Relaxed surfaces of BN3Zr4 (R-3m)

Miller indices refer to the conventional cell with roughly a = 3.3 Å, c = 32.4 Å. A slab's termination, or an adsorbate's site, needn't be the most stable one. Unless it was free, the lattice is the bulk crystal's, which may come from another functional.

A (01-18) slab (5 B, 15 N and 20 Zr atoms), relaxed in r2SCAN:
40
Lattice="3.2966 0 0 0 13.2138 0 0 0 24.4611" pbc="T T F"
B 0 9.977 7.356
N 0 6.455 7.55
N 0 0.148 7.615
N 0 3.316 7.639
Zr 1.648 8.174 7.551
Zr 1.648 4.92 7.721
Zr 1.648 11.718 7.665
Zr 1.648 1.687 7.783
N 1.648 4.902 9.822
B 1.648 8.282 9.822
Zr 0 0.075 9.935
Zr 0 6.595 9.908
Zr 0 9.95 9.889
N 1.648 11.666 9.884
N 1.648 1.675 9.956
Zr 0 3.263 9.976
N 0 0.027 12.231
Zr 1.648 1.654 12.239
Zr 1.648 4.932 12.231
B 0 6.634 12.231
Zr 1.648 8.336 12.23
N 0 10.026 12.173
Zr 1.648 11.615 12.222
N 0 3.242 12.289
Zr 0 10.006 14.485
N 1.648 11.593 14.505
Zr 0 13.193 14.527
N 1.648 1.603 14.577
Zr 0 3.318 14.572
B 1.648 4.986 14.639
Zr 0 6.673 14.553
N 1.648 8.366 14.639
Zr 1.648 8.348 16.74
Zr 1.648 11.582 16.678
Zr 1.648 1.55 16.796
N 0 9.953 16.822
N 0 13.121 16.846
Zr 1.648 5.094 16.91
N 0 6.813 16.911
B 0 3.291 17.105

A (0 1 -1 11) slab (5 B, 15 N and 20 Zr atoms), relaxed in r2SCAN with the first 15 atoms held:
40
Lattice="3.2966 0 0 1.6483 15.0408 0 0 0 24.9512" pbc="T T F"
Zr 1.648 8.544 10.72
B 3.297 10.211 11.011
Zr 1.648 11.878 11.301
N 3.297 13.554 11.6
Zr 3.297 0.095 11.808
N 1.648 1.698 12.036
Zr 3.297 3.3 12.264
N 1.648 4.882 12.471
Zr 3.297 6.557 12.77
B 1.648 8.224 13.061
Zr 3.297 9.891 13.351
N 1.648 11.567 13.65
Zr 3.297 13.149 13.858
N 1.648 14.751 14.086
Zr 1.648 1.313 14.314
N 1.648 2.79 7.702
Zr 3.297 4.028 7.841
N 1.648 5.739 8.005
Zr 3.297 7.277 8.318
N 1.648 8.811 8.399
Zr 3.297 10.489 8.717
B 1.648 12.257 8.795
Zr 3.297 13.877 9.361
N 3.297 0.462 9.602
Zr 1.648 2.005 9.625
N 3.297 3.662 9.973
Zr 1.648 5.294 10.298
N 3.297 6.894 10.399
N 3.297 2.885 14.559
Zr 1.648 4.57 14.803
B 3.297 6.238 15.243
Zr 1.648 7.999 15.391
N 3.297 9.669 15.654
Zr 1.648 11.206 15.763
N 3.297 12.762 16.128
Zr 1.648 14.396 16.22
N 1.648 0.847 16.592
Zr 3.297 2.436 16.727
B 1.648 4.09 17.264
Zr 3.297 5.639 17.441

A (0 1 -1 11) slab (10 B, 30 N and 40 Zr atoms), relaxed in r2SCAN:
80
Lattice="6.5933 0 0 1.6483 15.0408 0 0 0 25.2501" pbc="T T F"
N 6.593 11.932 7.696
Zr 1.579 13.279 7.903
Zr 5.014 13.279 7.904
N 3.296 14.828 7.952
N 6.594 14.818 8.029
Zr 3.286 1.441 8.262
Zr 6.604 1.439 8.261
B 4.945 3.218 8.331
B 1.647 3.216 8.354
Zr 3.3 4.866 8.894
Zr 6.59 4.869 8.897
N 1.648 6.501 9.135
N 4.945 6.499 9.132
Zr 3.297 7.999 9.488
Zr 6.592 8.007 9.498
N 1.659 9.592 9.645
N 4.934 9.592 9.647
Zr 6.593 11.171 9.646
Zr 3.297 11.13 9.867
N 1.635 12.812 9.957
N 4.958 12.813 9.958
Zr 3.297 14.51 10.311
Zr 6.593 14.53 10.345
B 3.294 1.147 10.524
B 6.596 1.147 10.524
Zr 1.649 2.783 10.813
Zr 4.945 2.788 10.835
N 3.297 4.485 11.027
N 6.593 4.486 11.029
Zr 1.652 6.03 11.424
Zr 4.941 6.051 11.42
N 3.292 7.69 11.552
N 6.598 7.677 11.564
Zr 1.632 9.278 11.951
Zr 4.961 9.28 11.953
N 3.296 10.853 12.05
N 6.594 10.839 12.059
Zr 1.64 12.503 12.34
Zr 4.953 12.501 12.339
B 3.297 14.184 12.608
B 6.593 14.187 12.642
Zr 3.288 0.829 12.911
Zr 6.602 0.827 12.91
N 1.648 2.491 13.192
N 4.945 2.477 13.2
Zr 3.28 4.05 13.297
Zr 6.61 4.052 13.299
N 4.949 5.64 13.698
N 1.643 5.653 13.686
Zr 3.3 7.279 13.83
Zr 6.589 7.3 13.826
N 1.648 8.844 14.221
N 4.944 8.845 14.223
Zr 3.297 10.542 14.415
Zr 6.593 10.548 14.437
B 1.645 12.183 14.726
B 4.948 12.183 14.726
Zr 3.297 13.841 14.905
Zr 6.593 13.861 14.939
N 3.283 0.517 15.293
N 6.607 0.518 15.293
Zr 4.945 2.2 15.383
Zr 1.649 2.159 15.604
N 3.308 3.738 15.603
N 6.583 3.738 15.605
Zr 1.65 5.323 15.752
Zr 4.944 5.331 15.762
N 3.296 6.831 16.118
N 6.593 6.829 16.116
Zr 1.651 8.461 16.353
Zr 4.942 8.464 16.356
B 3.296 10.113 16.919
B 6.594 10.114 16.896
Zr 1.638 11.891 16.989
Zr 4.955 11.89 16.989
N 3.296 13.553 17.221
Zr 0.07 0.051 17.347
Zr 3.228 0.051 17.346
N 6.594 13.543 17.298
N 1.649 1.398 17.554

A (0 1 -1 14) slab (6 B, 18 N and 24 Zr atoms), relaxed in r2SCAN:
48
Lattice="3.2966 0 0 0 17.1508 0 0 0 25.6154" pbc="T T F"
Zr 0 8.554 7.782
N 0 15.662 7.799
Zr 1.648 16.859 8.089
B 1.648 10.068 8.164
N 0 1.361 8.491
Zr 0 11.631 8.922
Zr 1.648 2.829 8.969
N 0 4.334 9.198
N 1.648 13.149 9.34
Zr 1.648 5.958 9.566
Zr 0 14.641 9.626
B 0 7.695 9.892
N 1.648 16.28 10.169
Zr 1.648 9.301 10.533
Zr 0 0.658 10.73
N 1.648 2.219 10.998
N 0 10.964 10.989
Zr 0 3.84 11.505
Zr 1.648 12.507 11.539
B 1.648 5.485 11.816
N 0 14.08 11.878
Zr 0 7.102 12.3
Zr 1.648 15.576 12.436
N 1.648 8.744 12.751
N 0 17.129 12.865
Zr 0 10.297 13.179
Zr 1.648 1.62 13.316
N 1.648 11.793 13.738
B 0 3.237 13.8
Zr 1.648 4.882 14.11
Zr 0 13.366 14.076
N 0 6.503 14.618
N 1.648 14.909 14.626
Zr 1.648 8.064 14.886
Zr 0 16.572 15.082
N 0 9.593 15.447
B 1.648 1.027 15.723
Zr 0 2.764 16.05
Zr 1.648 11.232 15.989
N 0 12.724 16.276
N 1.648 4.388 16.417
Zr 0 5.893 16.647
Zr 1.648 14.242 16.694
N 1.648 7.361 17.124
Zr 0 9.015 17.527
B 0 15.805 17.452
Zr 1.648 0.168 17.833
N 1.648 10.211 17.817

A (01-15) slab (8 B, 24 N and 32 Zr atoms), relaxed in r2SCAN:
64
Lattice="6.5933 0 0 1.6483 11.8018 0 0 0 25.4505" pbc="T T F"
N 4.945 2.697 7.757
Zr 3.369 1.4 8.046
Zr 6.521 1.399 8.046
N 6.594 11.671 8.248
N 3.296 11.69 8.253
B 3.296 8.378 8.62
B 6.594 8.381 8.623
Zr 1.656 10.089 8.604
Zr 4.937 10.091 8.604
Zr 4.943 6.696 9.146
Zr 1.649 6.682 9.154
N 3.281 5.052 9.455
N 6.609 5.051 9.459
Zr 4.944 3.605 9.663
Zr 1.648 3.604 9.847
N 3.299 1.899 10.123
N 6.592 1.899 10.123
Zr 1.649 0.259 10.516
Zr 4.944 0.281 10.533
N 1.652 10.508 10.775
N 4.941 10.506 10.775
Zr 3.296 8.844 11.115
Zr 6.593 8.854 11.133
B 1.647 7.201 11.379
B 4.946 7.203 11.374
Zr 3.305 5.556 11.756
Zr 6.584 5.556 11.756
N 1.648 3.884 12.035
N 4.945 3.871 12.026
Zr 3.313 2.315 12.387
Zr 6.575 2.317 12.387
N 1.646 0.734 12.686
N 4.947 0.708 12.764
Zr 1.666 10.927 13.064
Zr 4.928 10.929 13.064
N 3.297 9.373 13.425
N 6.594 9.361 13.416
Zr 1.657 7.688 13.695
Zr 4.936 7.688 13.694
B 3.295 6.041 14.077
B 6.595 6.043 14.072
Zr 1.648 4.39 14.317
Zr 4.945 4.4 14.336
N 3.301 2.738 14.675
N 6.589 2.736 14.676
Zr 1.649 1.162 14.918
Zr 4.944 1.183 14.935
N 1.65 11.346 15.327
N 4.943 11.345 15.328
Zr 6.593 9.64 15.603
Zr 3.297 9.639 15.787
N 1.632 8.193 15.992
N 4.96 8.192 15.996
Zr 3.298 6.548 16.304
Zr 6.593 6.563 16.296
Zr 3.305 3.153 16.847
Zr 6.586 3.155 16.847
B 1.647 4.864 16.828
B 4.946 4.866 16.83
N 1.648 1.573 17.203
N 4.945 1.554 17.197
Zr 0.072 0.043 17.404
Zr 3.225 0.042 17.405
N 3.297 10.548 17.693

A (0 1 -1 17) slab (14 B, 42 N and 56 Zr atoms), relaxed in r2SCAN:
112
Lattice="6.5933 0 0 1.6483 19.4518 0 0 0 26.096" pbc="T T F"
Zr 3.297 16.253 7.642
Zr 6.594 16.255 7.631
N 6.594 9.176 7.78
Zr 1.58 10.444 8.236
Zr 5.014 10.444 8.236
B 1.648 17.721 8.159
B 4.945 17.721 8.159
N 1.649 3.843 8.309
N 4.944 3.843 8.309
N 3.297 11.946 8.628
Zr 3.297 4.994 8.692
Zr 6.593 4.99 8.706
N 6.594 11.932 8.668
Zr 3.296 19.202 9.061
Zr 6.593 19.204 9.058
Zr 1.659 13.503 9.17
Zr 4.934 13.503 9.171
N 1.665 6.609 9.277
N 4.929 6.609 9.276
N 3.297 1.222 9.624
N 6.593 1.223 9.621
Zr 6.593 8.079 9.57
B 3.297 15.198 9.662
B 6.594 15.201 9.651
Zr 3.297 8.017 9.766
Zr 1.647 2.673 10.055
Zr 4.946 2.673 10.058
N 1.636 9.61 10.178
N 4.959 9.61 10.178
Zr 1.648 16.734 10.445
Zr 4.946 16.733 10.444
N 3.296 4.267 10.729
N 6.594 4.254 10.735
Zr 3.297 11.208 10.851
Zr 6.593 11.216 10.884
N 3.296 18.343 11.057
N 6.594 18.347 11.055
Zr 1.634 5.764 11.426
Zr 4.958 5.764 11.427
B 1.651 12.805 11.369
B 4.942 12.805 11.369
Zr 3.296 0.369 11.746
Zr 6.594 0.372 11.748
N 6.593 7.248 11.831
N 3.296 7.258 11.828
Zr 3.297 14.371 11.996
Zr 6.594 14.374 11.981
N 1.649 1.912 12.229
N 4.943 1.912 12.231
Zr 1.64 8.819 12.463
Zr 4.953 8.819 12.463
N 1.647 15.95 12.615
N 4.945 15.95 12.615
Zr 3.297 3.349 12.93
Zr 6.594 3.363 12.921
B 3.297 10.41 13.048
B 6.593 10.41 13.048
Zr 3.297 17.471 13.166
Zr 6.593 17.457 13.175
N 1.649 4.87 13.481
N 4.946 4.87 13.481
Zr 1.64 12 13.633
Zr 4.953 12.001 13.633
N 1.65 18.908 13.865
N 4.945 18.908 13.867
Zr 3.296 6.449 14.1
Zr 6.593 6.445 14.115
Zr 4.945 0.996 14.348
N 3.297 13.562 14.268
N 6.594 13.572 14.265
Zr 1.649 1 14.35
B 1.651 8.015 14.727
B 4.942 8.015 14.726
Zr 1.635 15.056 14.669
Zr 4.959 15.056 14.67
N 3.297 2.477 15.039
N 6.593 2.473 15.041
Zr 3.297 9.612 15.245
Zr 6.593 9.604 15.212
N 3.297 16.553 15.366
N 6.593 16.566 15.361
Zr 1.647 4.087 15.652
Zr 4.945 4.086 15.651
N 1.634 11.21 15.918
N 4.958 11.21 15.918
Zr 1.647 18.147 16.038
Zr 4.946 18.147 16.041
Zr 3.297 12.802 16.33
B 3.296 5.622 16.434
B 6.593 5.619 16.445
N 1.647 0.146 16.472
N 4.945 0.145 16.475
Zr 6.593 12.741 16.526
N 1.664 14.211 16.819
N 4.928 14.211 16.819
Zr 1.659 7.317 16.925
Zr 4.934 7.317 16.926
Zr 3.297 1.618 17.035
Zr 6.593 1.616 17.038
N 6.593 8.888 17.428
Zr 3.296 15.826 17.404
Zr 6.594 15.83 17.39
N 3.297 8.874 17.468
N 1.649 16.977 17.787
N 4.944 16.977 17.787
B 1.648 3.098 17.937
B 4.945 3.099 17.937
Zr 1.579 10.376 17.86
Zr 5.014 10.376 17.86
N 6.593 11.644 18.316
Zr 3.297 4.567 18.454
Zr 6.593 4.565 18.465
